Relaxed crystal structures

Ca4Ti4O11 (P1), relaxed in r2SCAN+U:
{"group": "P1", "cell": {"a": 5.393, "b": 5.497, "c": 7.632, "alpha": 90.22, "beta": 89.75, "gamma": 89.49}, "sites": [["Ca", "1a", 0, 0, 0], ["Ca", "1a", 0.0031, 0.0812, 0.498], ["Ca", "1a", 0.5033, 0.5954, 0.5013], ["Ca", "1a", 0.5253, 0.4968, 0.0164], ["Ti", "1a", 0.0112, 0.5402, 0.2525], ["Ti", "1a", 0.5028, 0.0454, 0.2566], ["Ti", "1a", 0.5133, 0.0266, 0.7625], ["Ti", "1a", 1.0035, 0.5454, 0.7553], ["O", "1a", 0.0938, 0.557, 1.0036], ["O", "1a", 0.2086, 0.8582, 0.7125], ["O", "1a", 0.2221, 0.8356, 0.2923], ["O", "1a", 0.3062, 0.3401, 0.2976], ["O", "1a", 0.4209, 0.0755, 1.006], ["O", "1a", 0.5762, 0.0321, 0.5051], ["O", "1a", 0.6938, 0.7459, 0.7983], ["O", "1a", 0.7228, 0.7586, 0.217], ["O", "1a", 0.7781, 0.2505, 0.7956], ["O", "1a", 0.8032, 0.2556, 0.2134], ["O", "1a", 0.9401, 0.5213, 0.5029]]}

CaTiO3 (R-3), relaxed in r2SCAN+U:
{"group": "R-3", "cell": {"a": 5.29, "c": 15.02}, "sites": [["Ca", "6c", 0, 0, 0.3631], ["Ti", "6c", 0, 0, 0.1504], ["O", "18f", 0.3227, 0.0544, 0.2413]]}
